Relaxed crystal structures

Ca3ZnV12O32 (C2/m), relaxed in HSE06:
{"group": "C2/m", "cell": {"a": 13.291, "b": 11.174, "c": 10.712, "beta": 128.01}, "sites": [["Ca", "2a", 0, 0, 0], ["Ca", "4f", 0.25, 0.25, 0.5], ["Zn", "2b", 0, 0.5, 0], ["V", "4h", 0, 0.2524, 0.5], ["V", "4i", 0.0424, 0, 0.3595], ["V", "4i", 0.2549, 0, 0.9929], ["V", "4i", 0.4644, 0, 0.656], ["V", "8j", 0.203, 0.2496, 0.139], ["O", "4i", 0.1105, 0, 0.2767], ["O", "4i", 0.121, 0, 0.7849], ["O", "4i", 0.3741, 0, 0.2107], ["O", "4i", 0.4081, 0, 0.7552], ["O", "8j", 0.0863, 0.3717, 0.46], ["O", "8j", 0.0904, 0.1294, 0.4712], ["O", "8j", 0.135, 0.2394, 0.2215], ["O", "8j", 0.1346, 0.2498, 0.7116], ["O", "8j", 0.1495, 0.3848, 0.0314], ["O", "8j", 0.161, 0.1243, 0.0227]]}

Ca3HfV12O32 (C2/m), relaxed in HSE06:
{"group": "C2/m", "cell": {"a": 13.276, "b": 11.243, "c": 10.777, "beta": 127.95}, "sites": [["Ca", "2a", 0, 0, 0], ["Ca", "4f", 0.25, 0.25, 0.5], ["Hf", "2b", 0, 0.5, 0], ["V", "4h", 0, 0.251, 0.5], ["V", "4i", 0.1887, 0, 0.6498], ["V", "4i", 0.2566, 0, 0.0044], ["V", "4i", 0.3202, 0, 0.3594], ["V", "8j", 0.0608, 0.2481, 0.8583], ["O", "4i", 0.1585, 0, 0.776], ["O", "4i", 0.1683, 0, 0.2721], ["O", "4i", 0.3465, 0, 0.2262], ["O", "4i", 0.351, 0, 0.7591], ["O", "8j", 0.0775, 0.2492, 0.7129], ["O", "8j", 0.0892, 0.2375, 0.225], ["O", "8j", 0.1096, 0.3835, 0.9698], ["O", "8j", 0.1183, 0.3685, 0.5289], ["O", "8j", 0.1253, 0.1278, 0.5375], ["O", "8j", 0.1348, 0.1256, 0.9751]]}

Ca3PtV12O32 (P1), relaxed in HSE06:
{"group": "P1", "cell": {"a": 8.636, "b": 10.197, "c": 8.758, "alpha": 68.39, "beta": 80, "gamma": 110.22}, "sites": [["Pt", "1a", -0.0013, -0.0003, -0.0005], ["Ca", "1a", 0.4914, -0.0163, 0.5059], ["Ca", "1a", 0.0105, 0.5085, -0.0092], ["Ca", "1a", 0.502, 0.5068, 0.4992], ["V", "1a", 0.2462, 0.0122, 0.2403], ["V", "1a", 0.5416, 0.3554, 0.1836], ["V", "1a", 0.4554, 0.6345, 0.82], ["V", "1a", 0.7509, -0.0033, 0.7523], ["V", "1a", 0.0354, 0.3431, 0.6921], ["V", "1a", 0.9684, 0.6597, 0.306], ["V", "1a", 0.2503, 0.4993, 0.2535], ["V", "1a", 0.5529, 0.8624, 0.1856], ["V", "1a", 0.448, 0.1415, 0.8118], ["V", "1a", 0.7514, 0.4967, 0.749], ["V", "1a", 0.0462, 0.8592, 0.6799], ["V", "1a", 0.9541, 0.1464, 0.3157], ["O", "1a", 0.3763, 0.2165, 0.1574], ["O", "1a", 0.6123, 0.7757, 0.8329], ["O", "1a", 0.6035, 0.2629, 0.3332], ["O", "1a", 0.3758, 0.7109, 0.6743], ["O", "1a", 0.5403, 0.5244, 0.7515], ["O", "1a", 0.4637, 0.466, 0.2531], ["O", "1a", 0.7197, 0.4671, 0.9911], ["O", "1a", 0.2804, 0.5232, 0.0201], ["O", "1a", 0.8782, 0.2253, 0.6577], ["O", "1a", 0.128, 0.7882, 0.332], ["O", "1a", 0.0868, 0.2308, 0.8522], ["O", "1a", 0.9111, 0.7661, 0.1487], ["O", "1a", 0.0474, 0.5467, 0.2409], ["O", "1a", 0.9578, 0.4577, 0.7572], ["O", "1a", 0.2163, 0.4613, 0.4988], ["O", "1a", 0.79, 0.542, 0.5001], ["O", "1a", 0.3956, 0.7111, 0.1748], ["O", "1a", 0.6122, 0.2843, 0.8284], ["O", "1a", 0.604, 0.7842, 0.3529], ["O", "1a", 0.3995, 0.2301, 0.648], ["O", "1a", 0.5258, 0.0221, 0.7668], ["O", "1a", 0.4655, 0.9802, 0.2247], ["O", "1a", 0.7511, 0.966, 1.0002], ["O", "1a", 0.2468, 0.034, 0.0017], ["O", "1a", 0.8845, 0.7077, 0.6729], ["O", "1a", 0.1153, 0.2884, 0.3375], ["O", "1a", 0.1247, 0.7825, 0.8237], ["O", "1a", 0.8911, 0.2348, 0.164], ["O", "1a", 0.0327, 0.0289, 0.251], ["O", "1a", 0.9682, 0.9717, 0.7462], ["O", "1a", 0.2197, 0.973, 0.4798], ["O", "1a", 0.7766, 0.0314, 0.5051]]}

Ca3PbV12O32 (C2/m), relaxed in HSE06:
{"group": "C2/m", "cell": {"a": 13.807, "b": 11.169, "c": 10.885, "beta": 128.59}, "sites": [["Ca", "2a", 0, 0, 0], ["Ca", "4f", 0.25, 0.25, 0.5], ["Pb", "2b", 0, 0.5, 0], ["V", "4h", 0, 0.2511, 0.5], ["V", "4i", 0.1798, 0, 0.634], ["V", "4i", 0.2433, 0, 0.9959], ["V", "4i", 0.316, 0, 0.3574], ["V", "8j", 0.0678, 0.2496, 0.8564], ["O", "4i", 0.1703, 0, 0.2782], ["O", "4i", 0.1753, 0, 0.7891], ["O", "4i", 0.3228, 0, 0.7028], ["O", "4i", 0.3268, 0, 0.2087], ["O", "8j", 0.078, 0.2565, 0.2231], ["O", "8j", 0.082, 0.2492, 0.7109], ["O", "8j", 0.1152, 0.1301, 0.5248], ["O", "8j", 0.119, 0.3705, 0.531], ["O", "8j", 0.1261, 0.1178, 0.965], ["O", "8j", 0.1396, 0.375, 0.9712]]}

Ca3NiV12O32 (C2/m), relaxed in r2SCAN+U:
{"group": "C2/m", "cell": {"a": 13.151, "b": 11.24, "c": 10.638, "beta": 128.15}, "sites": [["Ca", "2a", 0, 0, 0], ["Ca", "4f", 0.25, 0.25, 0.5], ["Ni", "2b", 0, 0.5, 0], ["V", "4h", 0, 0.2525, 0.5], ["V", "4i", 0.044, 0, 0.3631], ["V", "4i", 0.2563, 0, 0.9922], ["V", "4i", 0.4623, 0, 0.6538], ["V", "8j", 0.1996, 0.2497, 0.1345], ["O", "4i", 0.1124, 0, 0.2774], ["O", "4i", 0.1228, 0, 0.7788], ["O", "4i", 0.3728, 0, 0.2137], ["O", "4i", 0.4059, 0, 0.7558], ["O", "8j", 0.0891, 0.3716, 0.4641], ["O", "8j", 0.0939, 0.1295, 0.4768], ["O", "8j", 0.1316, 0.2371, 0.2199], ["O", "8j", 0.1345, 0.2496, 0.7172], ["O", "8j", 0.1429, 0.3862, 0.0272], ["O", "8j", 0.1582, 0.1245, 0.016]]}

Ca3SnV12O32 (P1), relaxed in HSE06:
{"group": "P1", "cell": {"a": 8.793, "b": 10.292, "c": 8.864, "alpha": 69.67, "beta": 78.13, "gamma": 109.67}, "sites": [["Sn", "1a", 0.0222, 0.0239, -0.0003], ["Ca", "1a", 0.4911, -0.0148, 0.5016], ["Ca", "1a", 0.0068, 0.5199, -0.0046], ["Ca", "1a", 0.526, 0.5174, 0.4767], ["V", "1a", 0.2459, -0.0025, 0.2454], ["V", "1a", 0.5355, 0.3459, 0.1869], ["V", "1a", 0.46, 0.6407, 0.8169], ["V", "1a", 0.75, 0.0062, 0.7419], ["V", "1a", 0.0451, 0.3586, 0.6858], ["V", "1a", 0.9477, 0.6291, 0.3203], ["V", "1a", 0.2541, 0.4948, 0.2551], ["V", "1a", 0.5371, 0.8575, 0.1763], ["V", "1a", 0.4714, 0.1546, 0.8041], ["V", "1a", 0.7479, 0.4923, 0.7603], ["V", "1a", 0.0365, 0.8591, 0.676], ["V", "1a", 0.9587, 0.1581, 0.3088], ["O", "1a", 0.3776, 0.2086, 0.1677], ["O", "1a", 0.6079, 0.7882, 0.823], ["O", "1a", 0.595, 0.2575, 0.335], ["O", "1a", 0.386, 0.7111, 0.67], ["O", "1a", 0.5589, 0.5314, 0.7539], ["O", "1a", 0.4575, 0.4603, 0.2528], ["O", "1a", 0.7165, 0.4623, 0.9938], ["O", "1a", 0.2869, 0.5315, 0.013], ["O", "1a", 0.8922, 0.2257, 0.6653], ["O", "1a", 0.1004, 0.8049, 0.2993], ["O", "1a", 0.1079, 0.2698, 0.8392], ["O", "1a", 0.8396, 0.6602, 0.1981], ["O", "1a", 0.0476, 0.5309, 0.2534], ["O", "1a", 0.9584, 0.4698, 0.7518], ["O", "1a", 0.2235, 0.4684, 0.4933], ["O", "1a", 0.79, 0.5201, 0.5237], ["O", "1a", 0.3813, 0.7048, 0.176], ["O", "1a", 0.6237, 0.2783, 0.8391], ["O", "1a", 0.6208, 0.7906, 0.3141], ["O", "1a", 0.4151, 0.2499, 0.6572], ["O", "1a", 0.5485, 0.0404, 0.7337], ["O", "1a", 0.4454, 0.9608, 0.2494], ["O", "1a", 0.6976, 0.9757, 0.9738], ["O", "1a", 0.2871, 0.046, -0.0039], ["O", "1a", 0.8894, 0.7127, 0.6693], ["O", "1a", 0.119, 0.2909, 0.3351], ["O", "1a", 0.1061, 0.7913, 0.8279], ["O", "1a", 0.9029, 0.2497, 0.1595], ["O", "1a", 0.0442, 0.0511, 0.2339], ["O", "1a", 0.94, 0.9761, 0.7196], ["O", "1a", 0.2126, 0.9644, 0.4821], ["O", "1a", 0.7783, 0.0418, 0.4952]]}

Ca3MgV12O32 (C2/m), relaxed in HSE06:
{"group": "C2/m", "cell": {"a": 13.284, "b": 11.172, "c": 10.723, "beta": 128.12}, "sites": [["Ca", "2a", 0, 0, 0], ["Ca", "4f", 0.25, 0.25, 0.5], ["Mg", "2b", 0, 0.5, 0], ["V", "4h", 0, 0.2521, 0.5], ["V", "4i", 0.0422, 0, 0.3593], ["V", "4i", 0.2559, 0, 0.9934], ["V", "4i", 0.4636, 0, 0.6543], ["V", "8j", 0.2028, 0.2498, 0.1385], ["O", "4i", 0.1103, 0, 0.2766], ["O", "4i", 0.1216, 0, 0.7853], ["O", "4i", 0.3744, 0, 0.211], ["O", "4i", 0.4066, 0, 0.752], ["O", "8j", 0.0868, 0.3715, 0.4615], ["O", "8j", 0.0906, 0.1292, 0.4713], ["O", "8j", 0.1345, 0.2492, 0.712], ["O", "8j", 0.1349, 0.2394, 0.2209], ["O", "8j", 0.1481, 0.3851, 0.0308], ["O", "8j", 0.1612, 0.1245, 0.0225]]}

SrCa3V12O32 (C2/m), relaxed in HSE06:
{"group": "C2/m", "cell": {"a": 13.798, "b": 11.158, "c": 10.863, "beta": 128.56}, "sites": [["Sr", "2a", 0, 0, 0], ["Ca", "2b", 0, 0.5, 0], ["Ca", "4f", 0.25, 0.25, 0.5], ["V", "4h", 0, 0.2488, 0.5], ["V", "4i", 0.1842, 0, 0.6424], ["V", "4i", 0.257, 0, 0.0045], ["V", "4i", 0.3204, 0, 0.366], ["V", "8j", 0.0681, 0.2494, 0.8575], ["O", "4i", 0.1734, 0, 0.7913], ["O", "4i", 0.1774, 0, 0.2958], ["O", "4i", 0.3265, 0, 0.2119], ["O", "4i", 0.33, 0, 0.7213], ["O", "8j", 0.0776, 0.2421, 0.2213], ["O", "8j", 0.0819, 0.2502, 0.7113], ["O", "8j", 0.1153, 0.3697, 0.5246], ["O", "8j", 0.119, 0.1295, 0.5305], ["O", "8j", 0.1263, 0.3816, 0.9656], ["O", "8j", 0.1395, 0.1241, 0.972]]}

Ca3PdV12O32 (P-1), relaxed in HSE06:
{"group": "P-1", "cell": {"a": 8.68, "b": 8.909, "c": 10.032, "alpha": 109.43, "beta": 110.46, "gamma": 101.51}, "sites": [["Ca", "1a", 0, 0, 0], ["Ca", "1b", 0, 0, 0.5], ["Ca", "1e", 0.5, 0.5, 0], ["Pd", "1h", 0.5, 0.5, 0.5], ["V", "2i", 0.191, 0.4672, 0.1601], ["V", "2i", 0.1939, 0.4608, 0.6377], ["V", "2i", 0.2467, 0.7439, 0.9959], ["V", "2i", 0.258, 0.753, 0.5054], ["V", "2i", 0.3116, 0.0242, 0.3542], ["V", "2i", 0.3174, 0.0407, 0.8585], ["O", "2i", 0.0011, 0.2865, 0.0483], ["O", "2i", 0.0096, 0.6951, 0.4841], ["O", "2i", 0.1549, 0.6174, 0.2876], ["O", "2i", 0.1596, 0.0986, 0.7748], ["O", "2i", 0.1778, 0.1054, 0.2725], ["O", "2i", 0.1807, 0.6163, 0.7862], ["O", "2i", 0.2254, 0.943, 0.459], ["O", "2i", 0.2498, 0.5393, 0.0376], ["O", "2i", 0.2554, 0.9552, 0.9715], ["O", "2i", 0.2952, 0.5533, 0.5407], ["O", "2i", 0.3208, 0.3766, 0.7221], ["O", "2i", 0.3209, 0.8654, 0.205], ["O", "2i", 0.3356, 0.8844, 0.7144], ["O", "2i", 0.3539, 0.4231, 0.2662], ["O", "2i", 0.4849, 0.8219, 0.5214], ["O", "2i", 0.4935, 0.7789, 0.0312]]}

Ca3TiV12O32 (C2/m), relaxed in HSE06:
{"group": "C2/m", "cell": {"a": 13.072, "b": 11.224, "c": 10.681, "beta": 127.33}, "sites": [["Ca", "2a", 0, 0, 0], ["Ca", "4f", 0.25, 0.25, 0.5], ["Ti", "2b", 0, 0.5, 0], ["V", "4h", 0, 0.2494, 0.5], ["V", "4i", 0.0396, 0, 0.3581], ["V", "4i", 0.2567, 0, 0.9948], ["V", "4i", 0.4639, 0, 0.6568], ["V", "8j", 0.2002, 0.2497, 0.1401], ["O", "4i", 0.1068, 0, 0.2716], ["O", "4i", 0.12, 0, 0.7749], ["O", "4i", 0.3793, 0, 0.2246], ["O", "4i", 0.4168, 0, 0.7761], ["O", "8j", 0.0864, 0.3729, 0.4576], ["O", "8j", 0.0899, 0.1312, 0.4709], ["O", "8j", 0.1326, 0.2349, 0.2239], ["O", "8j", 0.133, 0.387, 0.0298], ["O", "8j", 0.137, 0.2495, 0.7127], ["O", "8j", 0.1609, 0.1279, 0.0226]]}
